Relaxed surfaces of MnV2Si2Co3 (Pn-3m)

Miller indices refer to the conventional cell with roughly a = 5.6 Å. A slab's termination, or an adsorbate's site, needn't be the most stable one. Unless it was free, the lattice is the bulk crystal's, which may come from another functional.

A (110) slab (18 Co, 6 Mn, 12 Si and 12 V atoms, net moment 12.6 μB), relaxed in r2SCAN with the first 16 atoms held:
48
Lattice="5.622 0 0 0 7.9508 0 0 0 24.4985" pbc="T T F"
Mn 1.406 0 11.255
Co 4.217 0 11.255
Si 0 1.988 11.255
V 2.811 1.988 11.255
Co 1.406 3.975 11.255
Mn 4.217 3.975 11.255
Si 0 5.963 11.255
V 2.811 5.963 11.255
V 0 0 13.243
Si 2.811 0 13.243
Co 1.406 1.988 13.243
Co 4.217 1.988 13.243
V 0 3.975 13.243
Si 2.811 3.975 13.243
Co 1.406 5.963 13.243
Co 4.217 5.963 13.243
Mn 4.208 0 7.162
V 2.811 1.988 7.184
Mn 1.414 3.975 7.162
V 2.811 5.963 7.184
Si 0 1.988 7.3
Si 0 5.963 7.3
Co 1.375 0 7.424
Co 4.247 3.975 7.424
V 0.016 0 9.25
Si 2.804 0 9.269
Co 1.41 2.01 9.283
Co 4.212 1.965 9.283
Si 2.818 3.975 9.269
V 5.606 3.975 9.25
Co 1.41 5.941 9.283
Co 4.212 5.985 9.283
Co 1.409 0 15.226
Mn 4.248 0 15.236
Si 0 1.988 15.238
Mn 1.374 3.975 15.236
Co 4.213 3.975 15.226
Si 0 5.963 15.238
V 2.811 1.988 15.259
V 2.811 5.963 15.259
Co 1.415 1.984 17.093
Co 4.207 1.992 17.093
Co 1.415 5.967 17.093
Co 4.207 5.959 17.093
Si 2.792 0 17.235
V 5.578 0 17.203
V 0.044 3.975 17.203
Si 2.83 3.975 17.235

A (211) slab (30 Co, 10 Mn, 20 Si and 20 V atoms, net moment 15.7 μB), relaxed in r2SCAN with the first 24 atoms held:
80
Lattice="7.9508 0 0 0 9.7377 0 0 0 26.036" pbc="T T F"
Mn 0 0.811 11.87
Co 3.975 0.811 11.87
V 0 3.246 11.87
V 3.975 3.246 11.87
Mn 0 5.68 11.87
Co 3.975 5.68 11.87
Si 0 8.115 11.87
Si 3.975 8.115 11.87
Si 1.988 1.623 13.018
Si 5.963 1.623 13.018
Co 1.988 4.057 13.018
Co 5.963 4.057 13.018
V 1.988 6.492 13.018
V 5.963 6.492 13.018
Co 1.988 8.926 13.018
Co 5.963 8.926 13.018
V 0 0 14.166
V 3.975 0 14.166
Co 0 2.434 14.166
Mn 3.975 2.434 14.166
Si 0 4.869 14.166
Si 3.975 4.869 14.166
Co 0 7.303 14.166
Mn 3.975 7.303 14.166
Mn 0 2.219 7.079
Mn 0 7.052 7.19
V 0 9.46 7.252
Si 0 4.662 7.419
V 2 3.18 8.325
V 5.951 3.18 8.325
Si 1.951 8.056 8.44
Si 6 8.056 8.44
Co 1.906 0.721 8.582
Co 6.045 0.721 8.582
Co 1.888 5.651 8.576
Co 6.063 5.651 8.576
V 3.975 6.523 9.38
Si 3.975 1.617 9.462
Mn 3.975 4.059 9.465
Mn 3.975 8.901 9.488
Si 0 1.601 9.589
V 0 6.441 9.599
Co 0 3.989 9.668
Co 0 8.85 9.65
V 1.991 0.02 10.702
V 5.96 0.02 10.702
Co 2.001 2.449 10.734
Co 5.95 2.449 10.734
Si 1.992 4.872 10.743
Si 5.959 4.872 10.743
Co 2.008 7.321 10.747
Co 5.943 7.321 10.747
Co 2.003 0.793 15.303
Co 5.947 0.793 15.303
Co 2.002 5.662 15.279
Co 5.948 5.662 15.279
Si 2.016 8.116 15.299
Si 5.935 8.116 15.299
V 2.017 3.24 15.355
V 5.933 3.24 15.355
Si 0 1.653 16.43
Mn 0 4.102 16.414
V 0 6.53 16.441
Mn 0 9.012 16.393
Co 3.975 4.066 16.493
Co 3.975 8.929 16.487
Si 3.975 1.598 16.615
V 3.975 6.492 16.599
Co 1.936 7.369 17.448
Co 6.015 7.369 17.448
Co 1.9 2.509 17.482
Co 6.051 2.509 17.482
V 1.94 0.008 17.617
V 6.011 0.008 17.617
Si 2.009 4.945 17.591
Si 5.942 4.945 17.591
Co 0 5.853 18.46
Co 0 0.816 18.564
V 0 3.411 18.618
Si 0 8.208 18.644

A (321) slab (42 Co, 14 Mn, 28 Si and 28 V atoms, net moment 23.3 μB), relaxed in r2SCAN with the first 48 atoms held:
112
Lattice="9.7377 0 0 3.2459 12.145 0 0 0 25.8292" pbc="T T F"
Si 1.623 0.868 11.036
Co 4.057 0.868 11.036
V 6.492 0.868 11.036
Co 8.926 0.868 11.036
V 3.246 6.94 11.036
Co 5.68 6.94 11.036
Si 8.115 6.94 11.036
Co 10.549 6.94 11.036
Si 1.623 4.771 11.788
Co 4.057 4.771 11.788
V 6.492 4.771 11.788
Co 8.926 4.771 11.788
V 3.246 10.844 11.788
Mn 5.68 10.844 11.788
Si 8.115 10.844 11.788
Mn 10.549 10.844 11.788
Co 2.434 2.603 12.539
Si 4.869 2.603 12.539
Co 7.303 2.603 12.539
V 9.738 2.603 12.539
Co 4.057 8.675 12.539
V 6.492 8.675 12.539
Co 8.926 8.675 12.539
Si 11.361 8.675 12.539
Co 0.811 0.434 13.29
V 3.246 0.434 13.29
Co 5.68 0.434 13.29
Si 8.115 0.434 13.29
Mn 2.434 6.506 13.29
Si 4.869 6.506 13.29
Mn 7.303 6.506 13.29
V 9.738 6.506 13.29
V 3.246 4.338 14.041
Co 5.68 4.338 14.041
Si 8.115 4.338 14.041
Co 10.549 4.338 14.041
Si 4.869 10.41 14.041
Co 7.303 10.41 14.041
V 9.738 10.41 14.041
Co 12.172 10.41 14.041
Si 1.623 2.169 14.793
Mn 4.057 2.169 14.793
V 6.492 2.169 14.793
Mn 8.926 2.169 14.793
V 3.246 8.241 14.793
Co 5.68 8.241 14.793
Si 8.115 8.241 14.793
Co 10.549 8.241 14.793
Mn 11.919 11.816 7.024
Mn 7.03 11.727 7.149
V 9.455 11.678 7.294
Si 4.632 11.688 7.423
V 3.107 9.59 7.935
Si 8.001 9.563 8.057
Co 10.405 9.549 8.202
Co 5.6 9.613 8.167
Mn 8.877 7.307 8.633
Mn 4.026 7.373 8.622
V 9.658 1.33 8.682
V 6.454 7.357 8.689
Si 4.807 1.258 8.786
Si 11.331 7.379 8.792
Co 2.402 1.17 8.888
Co 7.202 1.19 8.923
V 9.752 5.156 9.424
Si 4.892 5.229 9.541
V 6.43 11.269 9.54
Si 11.318 11.272 9.527
Co 8.827 11.248 9.631
Co 3.977 11.255 9.632
Co 7.288 5.246 9.684
Co 2.474 5.288 9.672
V 3.286 3.08 10.082
Mn 0.824 3.036 10.194
Mn 5.665 3.045 10.213
Si 8.116 3.059 10.176
Si 4.849 9.099 10.291
Co 7.285 9.089 10.316
V 9.726 9.1 10.268
Co 12.161 9.106 10.314
Co 2.449 0.013 15.514
Si 4.887 0.019 15.527
Co 7.316 0.003 15.512
Co 4.059 6.077 15.531
V 0.014 0.031 15.567
Co 8.887 6.053 15.57
V 6.458 6.039 15.683
Si 11.326 6.054 15.658
Co 7.279 3.845 16.17
Co 2.421 3.864 16.173
Mn 9.02 10 16.235
Si 4.859 3.906 16.304
V 9.692 3.874 16.315
Mn 4.103 10.001 16.256
V 6.528 9.986 16.292
Si 11.415 9.991 16.287
Co 0.82 1.716 16.916
Co 5.717 1.722 16.922
Co 7.351 7.876 16.909
V 3.283 1.777 17.032
Si 4.926 7.804 17.036
Co 2.509 7.886 16.957
Si 8.114 1.726 17.058
V 9.733 7.857 17.084
Co 7.382 11.735 17.628
Co 12.267 11.724 17.668
V 9.774 11.693 17.797
Si 4.966 11.793 17.786
Co 5.865 9.639 18.279
V 3.443 9.598 18.407
Si 8.21 9.599 18.441
Co 10.593 9.585 18.391

A (221) slab (36 Co, 12 Mn, 24 Si and 24 V atoms, net moment 21.8 μB), relaxed in r2SCAN with the first 36 atoms held:
96
Lattice="7.9508 0 0 3.9754 11.9262 0 0 0 25.8041" pbc="T T F"
V 1.988 0.663 11.028
V 5.963 0.663 11.028
Si 3.975 6.626 11.028
Si 7.951 6.626 11.028
Co 3.975 1.988 11.497
Mn 7.951 1.988 11.497
Co 5.963 7.951 11.497
Co 9.938 7.951 11.497
Si 1.988 3.313 11.965
Si 5.963 3.313 11.965
V 3.975 9.276 11.965
V 7.951 9.276 11.965
Mn 3.975 4.638 12.434
Co 7.951 4.638 12.434
Co 5.963 10.601 12.434
Co 9.938 10.601 12.434
Si 0 0 12.902
Si 3.975 0 12.902
V 1.988 5.963 12.902
V 5.963 5.963 12.902
Co 1.988 1.325 13.371
Co 5.963 1.325 13.371
Co 3.975 7.288 13.371
Mn 7.951 7.288 13.371
V 3.975 2.65 13.839
V 7.951 2.65 13.839
Si 5.963 8.613 13.839
Si 9.938 8.613 13.839
Co 1.988 3.975 14.308
Co 5.963 3.975 14.308
Mn 3.975 9.938 14.308
Co 7.951 9.938 14.308
Si 3.975 5.301 14.776
Si 7.951 5.301 14.776
V 5.963 11.264 14.776
V 9.938 11.264 14.776
V 1.974 1.913 7.319
Si 7.958 8.234 7.423
Mn 4.028 3.333 7.676
Co 8.01 3.432 8.005
Co 5.985 9.415 7.966
Co 9.932 9.435 7.951
V 3.976 10.708 8.136
Si 2 4.646 8.244
V 7.941 10.705 8.237
Si 6.006 4.665 8.304
Mn 7.966 6.039 8.639
Co 1.993 0.034 8.804
Co 3.987 5.882 8.815
Co 9.922 11.921 8.872
V 5.958 7.274 8.965
V 9.957 7.261 8.962
Si 3.979 1.293 9.128
Si 7.929 1.314 9.109
Mn 3.97 8.635 9.468
Co 5.947 2.625 9.599
Co 2.012 2.654 9.677
Co 7.954 8.628 9.699
V 3.985 3.986 10.066
V 7.948 3.954 10.079
Si 5.972 9.959 10.14
Si 9.924 9.96 10.14
Co 1.97 5.296 10.577
Co 5.984 5.304 10.592
Mn 7.939 11.248 10.588
Co 3.981 11.265 10.588
Mn 3.965 0.689 15.233
Co 7.964 0.667 15.213
Co 5.958 6.621 15.222
Co 9.94 6.617 15.205
Si 2 1.995 15.673
Si 5.96 1.988 15.672
V 7.957 7.943 15.746
V 3.969 7.953 15.726
Mn 7.955 3.263 16.084
Co 5.983 9.272 16.114
Co 9.918 9.302 16.208
Co 3.992 3.295 16.264
Si 3.951 10.627 16.72
Si 7.945 10.617 16.69
V 1.94 4.603 16.766
V 6.03 4.61 16.764
Co 5.935 0.028 16.949
Co 5.969 11.923 17.004
Co 7.962 5.924 17.071
Mn 3.998 5.85 17.224
V 3.975 1.238 17.478
Si 9.972 7.221 17.498
V 7.961 1.325 17.586
Si 5.992 7.257 17.551
Co 4.042 8.482 17.78
Co 1.901 2.59 17.866
Co 6.059 2.581 17.86
Mn 8.014 8.566 18.139
Si 7.953 3.862 18.364
V 5.958 9.964 18.471
